Relaxed structures from a DFT study of gaseous GeCl4(py); name: tetrachloro(pyridine)germanium

They can include metastable forms and fragments. An ion may have rearranged or come apart. Learned potentials proposed many of the starting structures.

The neutral form of GeCl4(py) (5 C, 4 Cl, 1 Ge, 5 H and 1 N atoms, singlet), relaxed in ωB97X-D3(BJ):
16
pbc="F F F"
Ge 0.628 2.002 1.6
Cl 1.267 3.526 3.011
Cl -0.128 0.609 3.04
Cl -0.779 3.202 0.528
Cl 2.538 1.661 0.694
C 0.641 -0.903 0.295
C 0.391 -2.028 -0.481
C -0.564 -1.943 -1.495
C -1.227 -0.734 -1.687
C -0.912 0.343 -0.86
N 0.002 0.259 0.109
H 1.379 -0.927 1.099
H 0.94 -2.952 -0.289
H -0.786 -2.808 -2.125
H -1.983 -0.614 -2.465
H -1.406 1.308 -0.974

The cation of GeCl4(py) (5 C, 4 Cl, 1 Ge, 5 H and 1 N atoms, charge +1, doublet), relaxed in ωB97X-D3(BJ):
16
pbc="F F F"
Ge 0.569 2.444 2.063
Cl 1.418 4.067 3.049
Cl 0.361 0.75 3.284
Cl -1.248 2.906 1.12
Cl 1.941 1.876 0.473
C 0.765 -1.153 0.168
C 0.016 -2.223 -0.32
C -0.918 -1.984 -1.332
C -1.095 -0.695 -1.843
C -0.323 0.344 -1.325
N 0.53 0.03 -0.368
H 1.519 -1.229 0.955
H 0.175 -3.222 0.094
H -1.513 -2.812 -1.728
H -1.817 -0.483 -2.635
H -0.38 1.385 -1.652

The anion of GeCl4(py) (5 C, 4 Cl, 1 Ge, 5 H and 1 N atoms, charge -1, doublet), relaxed in ωB97X-D3(BJ):
16
pbc="F F F"
Ge 3.309 -1.711 0.698
Cl 1.781 -2.216 2.224
Cl 3.097 0.485 0.59
Cl 5.236 -1.867 2.005
Cl 2.088 -2.284 -1.244
C -1.339 1.347 -1.691
C -0.393 0.473 -1.154
C -0.628 -0.065 0.112
C -1.797 0.304 0.778
C -2.678 1.186 0.149
N -2.465 1.704 -1.063
H -1.184 1.785 -2.684
H 0.512 0.206 -1.703
H 0.088 -0.755 0.563
H -2.023 -0.087 1.774
H -3.605 1.493 0.648

The neutral form of GeCl3(py) (5 C, 3 Cl, 1 Ge, 5 H and 1 N atoms, doublet), relaxed in ωB97X-D3(BJ):
15
pbc="F F F"
Ge 1.764 -1.377 -1.42
Cl 3.248 0.33 -1.047
Cl 0.878 -0.836 -3.336
Cl 0.776 -3.396 -0.955
C 0.05 0.889 -0.641
C -0.815 1.659 0.123
C -1.345 1.116 1.294
C -0.995 -0.183 1.657
C -0.131 -0.898 0.836
N 0.371 -0.363 -0.284
H 0.505 1.26 -1.56
H -1.062 2.672 -0.2
H -2.026 1.702 1.918
H -1.384 -0.649 2.564
H 0.166 -1.925 1.053

The cation of GeCl3(py) (5 C, 3 Cl, 1 Ge, 5 H and 1 N atoms, charge +1, singlet), relaxed in ωB97X-D3(BJ):
15
pbc="F F F"
Ge -1.539 1.817 0.625
Cl -0.508 3.552 0.102
Cl -1.748 1.592 2.687
Cl -3.31 1.536 -0.438
C -0.754 -0.603 -0.734
C 0.107 -1.63 -1.082
C 1.399 -1.639 -0.552
C 1.795 -0.615 0.314
C 0.891 0.384 0.624
N -0.356 0.377 0.102
H -1.775 -0.54 -1.114
H -0.237 -2.413 -1.761
H 2.097 -2.44 -0.812
H 2.797 -0.588 0.747
H 1.141 1.21 1.294

The anion of GeCl3(py) (5 C, 3 Cl, 1 Ge, 5 H and 1 N atoms, charge -1, singlet), relaxed in ωB97X-D3(BJ):
15
pbc="F F F"
Ge -1.434 -2.369 -3.533
Cl -3.158 -1.222 -4.483
Cl -0.014 -0.576 -3.3
Cl -2.249 -2.342 -1.382
C 1.717 1.556 1.054
C 1.086 0.905 -0.007
C 0.053 0.011 0.276
C -0.295 -0.188 1.612
C 0.4 0.516 2.598
N 1.391 1.374 2.337
H 2.531 2.266 0.862
H 1.388 1.085 -1.042
H -0.466 -0.517 -0.528
H -1.098 -0.879 1.88
H 0.147 0.382 3.657
